Relaxed structures from a DFT study of gaseous SnFCl3; name: trichlorofluorotin

They can include metastable forms and fragments. An ion may have rearranged or come apart. Learned potentials proposed many of the starting structures.

The neutral form of SnFCl3 (3 Cl, 1 F and 1 Sn atoms, singlet), relaxed in ωB97X-D3(BJ):
5
pbc="F F F"
Sn 0.007 -0.03 0.002
F 0.457 -1.865 0.104
Cl 0.122 0.579 -2.18
Cl 1.511 1.114 1.257
Cl -2.097 0.202 0.816

The cation of SnFCl3 (3 Cl, 1 F and 1 Sn atoms, charge +1, doublet), relaxed in ωB97X-D3(BJ):
5
pbc="F F F"
Sn 0.267 -0.126 0.182
F 0.544 -1.963 0.136
Cl -0.428 0.629 -1.927
Cl 1.648 1.118 1.385
Cl -2.031 0.342 0.224

The anion of SnFCl3 (3 Cl, 1 F and 1 Sn atoms, charge -1, doublet), relaxed in ωB97X-D3(BJ):
5
pbc="F F F"
Sn -0.148 0.236 0.01
F 0.872 -1.413 -0.133
Cl -0.887 0.189 -2.346
Cl 1.789 1.597 0.683
Cl -1.626 -0.609 1.786
